Relaxed surfaces of Ti3Si2 (P4/mbm)

Miller indices refer to the conventional cell with roughly a = 6.7 Å, c = 3.4 Å. A slab's termination, or an adsorbate's site, needn't be the most stable one. Unless it was free, the lattice is the bulk crystal's, which may come from another functional.

A (211) slab (40 Si and 60 Ti atoms), relaxed in r2SCAN:
100
Lattice="9.5284 0 0 -4.668 14.1634 0 0 0 25.9144" pbc="T T F"
Ti 0.357 0.129 7.666
Si 2.933 2.856 8.103
Si 6.591 6.478 8.083
Si 5.37 9.977 8.093
Si -0.555 13.592 8.07
Ti 1.985 13.178 8.247
Ti -0.404 6.11 8.261
Si 7.72 1.396 8.497
Ti 4.462 5.049 8.512
Ti -2.672 12.17 8.546
Ti 7.209 3.995 8.559
Si 0.566 8.509 8.558
Ti 2.746 9.893 8.605
Ti 0.142 11.081 8.577
Si 4.253 12.036 8.573
Ti 0.338 2.767 8.699
Si 1.839 4.882 8.667
Ti 5.1 1.729 8.947
Ti -2.022 8.816 8.955
Ti 2.389 0.784 9.531
Ti 4.912 7.893 9.572
Ti 2.088 6.925 10.223
Ti 4.542 14.015 10.293
Si 6.62 0.24 10.453
Si 5.469 3.737 10.452
Si -0.485 7.335 10.463
Si -1.641 10.82 10.462
Ti 2.86 3.531 10.746
Ti 0.104 4.754 10.712
Ti 6.891 5.962 10.672
Ti 5.266 10.653 10.728
Ti 2.512 11.824 10.677
Ti -0.215 13.047 10.66
Si 4.26 5.757 10.965
Si 3.142 9.259 10.96
Si -2.82 12.835 11.025
Si 0.725 2.189 11.056
Ti 7.638 2.548 11.063
Ti 0.526 9.641 11.07
Ti 4.872 1.61 11.876
Ti -2.237 8.689 11.862
Ti 2.122 0.643 12.609
Ti 4.549 7.725 12.551
Si 9.037 0.999 12.703
Si 7.881 4.543 12.663
Si 1.938 8.077 12.657
Si 0.778 11.631 12.658
Ti -0.216 6.73 12.912
Ti 2.216 13.818 12.909
Ti 5.268 4.357 13.002
Ti 2.526 5.543 12.957
Ti -1.831 11.432 13.005
Ti 4.957 12.625 12.957
Si 5.544 10.087 13.211
Si 3.115 3.009 13.258
Si 6.7 6.543 13.252
Ti 2.93 10.444 13.305
Si -0.394 13.619 13.256
Ti 0.504 3.361 13.363
Ti 0.181 9.477 14.038
Ti 7.29 2.398 14.052
Ti 4.527 1.445 14.844
Si 0.793 5.33 14.949
Ti -2.586 8.538 14.851
Si 4.328 8.898 14.858
Si 3.205 12.415 14.889
Si 1.911 1.827 14.954
Ti 9.315 0.434 15.186
Ti 7.69 5.124 15.242
Ti 4.948 6.333 15.203
Ti 2.193 7.556 15.168
Ti -2.128 13.426 15.238
Ti 0.6 12.203 15.255
Si 6.694 0.266 15.452
Si 5.538 3.752 15.452
Si -0.417 7.349 15.462
Si -1.567 10.846 15.462
Ti 5.371 11.234 15.621
Ti 2.964 4.161 15.691
Ti 0.14 3.194 16.343
Ti 2.664 10.303 16.384
Ti 7.074 2.27 16.96
Ti -0.047 9.357 16.968
Si 3.214 6.205 17.248
Ti 4.715 8.319 17.215
Ti 4.91 0.005 17.337
Ti 2.307 1.193 17.309
Si -3.868 13.214 17.341
Si 4.487 2.577 17.357
Ti 0.591 6.037 17.403
Ti -2.157 7.092 17.355
Si -2.667 9.69 17.417
Ti 3.056 13.08 17.368
Ti 5.457 4.977 17.654
Ti -1.6 12.072 17.668
Si -0.318 1.11 17.822
Si 7.99 4.609 17.832
Si 2.12 8.231 17.812
Si 0.94 11.658 17.844
Ti 4.696 10.958 18.248

A (211) slab (20 Si and 30 Ti atoms), relaxed in r2SCAN with the first 17 atoms held:
50
Lattice="7.4871 0 0 -3.0928 9.0125 0 0 0 25.1793" pbc="T T F"
Ti 2.848 6.116 11.101
Ti 4.644 3.83 11.836
Si -0.917 8.018 11.938
Si 5.146 1.243 11.953
Ti -0.122 2.629 12.222
Ti 4.022 8.653 12.185
Ti 0.128 5.617 12.26
Si 2.096 4.015 12.492
Si 5.066 6.252 12.506
Ti 2.598 1.428 12.608
Ti 1.302 8.155 13.344
Ti 3.098 5.869 14.079
Si 0.63 1.044 14.181
Si 3.6 3.282 14.195
Ti 5.568 1.68 14.427
Ti 5.818 4.668 14.465
Ti -1.419 7.656 14.503
Si 5.169 6.17 7.345
Si 2.252 3.881 7.374
Ti -2.801 8.684 7.519
Ti -0.29 4.601 7.785
Ti -0.181 7.594 7.848
Si 2.107 8.832 7.832
Ti 3.208 1.447 7.884
Si 0.723 2.175 7.947
Ti 2.655 6.285 8.213
Ti 4.361 4.127 8.848
Ti 6.201 1.766 9.507
Si 0.627 5.993 9.712
Si 3.557 8.214 9.727
Ti -1.935 6.623 9.935
Ti 1.422 0.582 9.968
Ti 1.661 3.587 10.013
Si -0.892 4.201 10.244
Si 3.65 2.008 10.252
Ti 1.042 8.421 10.343
Si 0.579 6.048 14.723
Si 3.508 8.284 14.736
Ti 1.051 3.479 14.892
Ti 2.813 1.219 15.669
Ti 1.49 7.972 16.234
Ti 4.063 3.83 16.533
Si -0.922 3.089 16.594
Ti 4.342 6.704 16.619
Ti 0.06 0.678 16.654
Si 2.036 5.391 16.673
Ti -0.578 5.609 16.92
Si 4.965 1.368 17.082
Si -1.002 8.148 17.1
Ti 1.525 2.943 17.515

A (201) slab (20 Si and 30 Ti atoms), relaxed in r2SCAN:
50
Lattice="6.6692 0 0 0 9.5284 0 0 0 25.4326" pbc="T T F"
Si 4.229 2.962 7.246
Si 5.775 7.727 7.246
Ti 4.544 0.341 7.725
Ti 5.46 5.105 7.725
Ti 6.624 2.497 8.089
Ti 3.38 7.261 8.089
Si 2.469 1.81 8.371
Ti 2.235 4.404 8.388
Si 0.866 6.574 8.371
Ti 1.099 9.168 8.388
Si 5.835 0.711 9.78
Si 4.169 5.475 9.78
Ti 4.447 2.84 9.95
Ti 5.557 7.604 9.95
Ti 3.319 0.069 10.28
Ti 0.016 4.833 10.28
Ti 1.178 2.109 10.688
Ti 2.157 6.874 10.688
Si 2.485 4.273 10.953
Si 0.849 9.037 10.953
Si 5.828 3.113 12.101
Si 4.176 7.878 12.101
Ti 5.528 0.499 12.365
Ti 4.475 5.263 12.365
Ti 3.335 2.526 12.716
Ti 0 7.291 12.716
Ti 1.141 4.554 13.068
Ti 2.194 9.318 13.068
Si 0.841 1.939 13.332
Si 2.493 6.703 13.332
Si 4.184 0.78 14.48
Si 5.82 5.544 14.48
Ti 5.491 2.943 14.745
Ti 4.513 7.708 14.745
Ti 6.653 0.22 15.153
Ti 3.35 4.984 15.153
Ti 2.222 2.213 15.483
Ti 1.112 6.977 15.483
Si 0.834 4.342 15.652
Si 2.5 9.106 15.652
Ti 4.434 0.649 17.045
Ti 5.57 5.413 17.045
Si 4.2 3.243 17.061
Si 5.804 8.007 17.061
Ti 0.046 2.555 17.343
Ti 3.289 7.32 17.343
Ti 2.126 4.712 17.707
Ti 1.209 9.476 17.707
Si 2.44 2.09 18.186
Si 0.894 6.855 18.186

A (100) slab (16 Si and 24 Ti atoms), relaxed in r2SCAN:
40
Lattice="3.4026 0 0 0 13.3384 0 0 0 28.0384" pbc="T T F"
Ti 0 9.947 7.528
Si 0 12.493 8.113
Si 0 5.984 8.202
Ti 1.701 0.957 8.643
Ti 1.701 7.83 8.554
Ti 1.701 4.563 9.478
Ti 1.701 11.135 9.529
Si 0 2.482 9.762
Si 0 9.156 9.894
Ti 0 6.683 10.738
Ti 0 13.329 10.687
Si 0 4.173 11.467
Si 0 10.853 11.559
Ti 1.701 2.176 11.788
Ti 1.701 8.856 11.858
Ti 1.701 5.518 12.838
Ti 1.701 12.181 12.894
Si 0 0.84 13.16
Si 0 7.525 13.198
Ti 0 3.326 13.975
Ti 0 10.012 14.063
Si 0 5.814 14.84
Si 0 12.499 14.878
Ti 1.701 1.157 15.144
Ti 1.701 7.82 15.2
Ti 1.701 4.483 16.181
Ti 1.701 11.163 16.251
Si 0 2.486 16.479
Si 0 9.166 16.571
Ti 0 6.655 17.301
Ti 0 0.009 17.351
Si 0 4.183 18.144
Si 0 10.857 18.276
Ti 1.701 2.204 18.509
Ti 1.701 8.775 18.561
Ti 1.701 12.382 19.395
Ti 1.701 5.508 19.485
Si 0 7.354 19.837
Si 0 0.845 19.925
Ti 0 3.391 20.51

A (111) slab (32 Si and 48 Ti atoms), relaxed in r2SCAN:
80
Lattice="9.4317 0 0 0 11.6305 0 0 0 25.7374" pbc="T T F"
Si 1.214 9.815 7.378
Si 3.502 9.815 7.378
Ti 2.358 0.408 7.906
Si 2.358 2.996 7.909
Ti 7.074 6.242 7.924
Si 7.074 8.76 7.977
Ti 0.053 2.066 8.808
Ti 4.663 2.066 8.808
Ti 0.737 4.806 8.835
Ti 3.979 4.806 8.835
Ti 4.748 7.853 8.753
Ti 9.399 7.853 8.753
Ti 5.431 10.638 8.761
Ti 8.717 10.638 8.761
Si 7.074 1.057 9.151
Si 2.358 6.816 9.238
Ti 7.074 3.604 9.746
Ti 2.358 9.384 9.756
Si 1.154 0.089 10.126
Si 3.562 0.089 10.126
Si 5.869 5.908 10.107
Si 8.279 5.908 10.107
Ti 2.358 2.439 10.533
Ti 7.074 8.225 10.551
Si 2.358 4.973 10.833
Si 7.074 10.785 10.786
Ti 5.475 1.107 11.447
Ti 8.673 1.107 11.447
Ti 4.721 3.982 11.482
Ti 9.426 3.982 11.482
Ti 0.751 6.924 11.469
Ti 3.965 6.924 11.469
Ti 4.718 9.808 11.508
Ti 9.43 9.808 11.508
Si 7.074 3.064 12.192
Si 2.358 8.87 12.213
Ti 7.074 5.589 12.439
Ti 2.358 11.4 12.462
Si 1.159 2.07 12.863
Si 3.557 2.07 12.863
Si 5.875 7.885 12.875
Si 8.273 7.885 12.875
Ti 2.358 4.366 13.299
Ti 7.074 10.185 13.275
Si 7.074 1.085 13.525
Si 2.358 6.891 13.545
Ti 0.002 0.146 14.23
Ti 4.714 0.146 14.23
Ti 5.467 3.031 14.268
Ti 8.68 3.031 14.268
Ti 0.005 5.973 14.256
Ti 4.71 5.973 14.256
Ti 0.759 8.848 14.29
Ti 3.957 8.848 14.29
Si 7.074 4.981 14.904
Si 2.358 10.8 14.952
Ti 2.358 1.73 15.186
Ti 7.074 7.516 15.205
Si 1.153 4.047 15.63
Si 3.563 4.047 15.63
Si 5.87 9.866 15.612
Si 8.278 9.866 15.612
Ti 7.074 0.571 15.981
Ti 2.358 6.351 15.991
Si 7.074 3.139 16.5
Si 2.358 8.898 16.586
Ti 5.453 5.149 16.902
Ti 8.695 5.149 16.902
Ti 4.769 7.888 16.93
Ti 9.379 7.888 16.93
Ti 0.032 2.102 16.984
Ti 4.684 2.102 16.984
Ti 0.715 10.947 16.976
Ti 4.001 10.947 16.976
Si 2.358 1.195 17.76
Ti 2.358 3.713 17.813
Si 7.074 6.959 17.828
Ti 7.074 9.546 17.832
Si 5.93 0.139 18.359
Si 8.218 0.139 18.359

A (221) slab (24 Si and 36 Ti atoms), relaxed in r2SCAN:
60
Lattice="9.4317 0 0 4.7158 8.2795 0 0 0 26.3284" pbc="T T F"
Si 6.95 3.357 7.192
Ti 5.548 5.419 7.65
Ti 7.053 1.032 8.093
Si 12.974 6.978 8.223
Si 10.577 6.916 8.254
Ti 4.758 2.91 8.395
Ti 9.303 3.081 8.424
Ti 11.912 4.7 8.829
Si 2.313 2.133 8.999
Ti 0.681 0.103 9.34
Si 7.128 6.448 9.264
Ti 4.063 0.133 9.353
Ti 7.03 3.897 9.873
Ti 9.461 5.67 10.189
Si 5.878 1.568 10.309
Si 8.279 1.582 10.265
Ti 4.73 5.696 10.26
Ti 11.81 7.528 10.604
Si 2.352 0.887 11.189
Ti 3.941 2.96 11.196
Ti 10.194 2.972 11.166
Si 11.796 5.071 11.258
Ti 7.07 6.686 11.834
Ti 4.713 0.231 12.21
Ti 9.435 0.227 12.199
Si 5.882 4.358 12.198
Si 8.272 4.362 12.177
Ti 7.087 2.047 12.591
Si 11.796 7.841 13.147
Si 2.351 3.678 13.181
Ti 3.998 5.757 13.17
Ti 10.149 5.762 13.158
Ti 2.345 1.193 13.738
Ti 4.719 3.009 14.118
Ti 9.429 3.012 14.129
Si 8.265 7.161 14.13
Si 5.876 7.157 14.151
Ti 7.078 4.833 14.495
Ti 5.491 0.28 15.133
Si 7.079 2.353 15.139
Si 11.784 6.448 15.07
Ti 8.67 0.268 15.162
Ti 2.338 3.991 15.725
Si 3.553 1.671 16.019
Si 1.152 1.658 16.064
Ti 4.687 5.849 16.139
Ti 9.417 5.823 16.068
Ti 7.118 7.622 16.455
Ti 5.368 3.106 16.975
Ti 8.751 3.137 16.989
Si 7.02 5.071 17.064
Si 7.119 1.106 17.33
Ti 11.668 6.819 17.5
Ti 0.128 0.159 17.905
Ti 4.673 0.329 17.933
Si 10.605 4.541 18.106
Si 3.57 4.603 18.074
Ti 2.379 2.208 18.235
Ti 8.6 6.1 18.679
Si 7.198 8.162 19.136

A (310) slab (20 Si and 30 Ti atoms), relaxed in r2SCAN:
50
Lattice="3.4026 0 0 0 21.0899 0 0 0 24.1768" pbc="T T F"
Si 0 18.843 7.415
Ti 1.701 12.472 7.594
Ti 1.701 8.743 7.724
Si 0 1.556 7.794
Si 0 6.845 7.769
Ti 0 14.746 7.937
Ti 0 4.192 7.997
Ti 1.701 20.6 8.183
Si 0 10.564 8.3
Ti 1.701 17.235 8.342
Ti 1.701 5.981 9.535
Si 0 12.684 9.477
Ti 1.701 2.52 9.623
Ti 0 8.444 9.945
Si 0 0.526 9.953
Si 0 16.339 9.99
Ti 0 18.973 10.035
Ti 1.701 10.886 10.327
Ti 1.701 14.372 10.32
Si 0 4.194 10.524
Si 0 6.346 11.539
Ti 1.701 20.765 11.682
Ti 1.701 17.259 11.787
Si 0 10.034 12.04
Ti 0 2.109 12.088
Ti 0 12.654 12.088
Si 0 15.274 12.137
Ti 1.701 8.049 12.39
Ti 1.701 4.542 12.495
Si 0 18.962 12.638
Si 0 0.024 13.653
Ti 1.701 10.936 13.857
Ti 1.701 14.422 13.85
Ti 0 6.334 14.142
Si 0 3.692 14.224
Si 0 8.969 14.186
Ti 0 16.864 14.232
Ti 1.701 1.698 14.553
Ti 1.701 19.327 14.642
Si 0 12.624 14.7
Ti 1.701 8.072 15.835
Si 0 14.744 15.877
Ti 1.701 4.708 15.994
Ti 0 0.026 16.18
Ti 0 10.562 16.24
Si 0 2.662 16.383
Si 0 18.463 16.408
Ti 1.701 16.565 16.453
Ti 1.701 12.836 16.583
Si 0 6.464 16.762
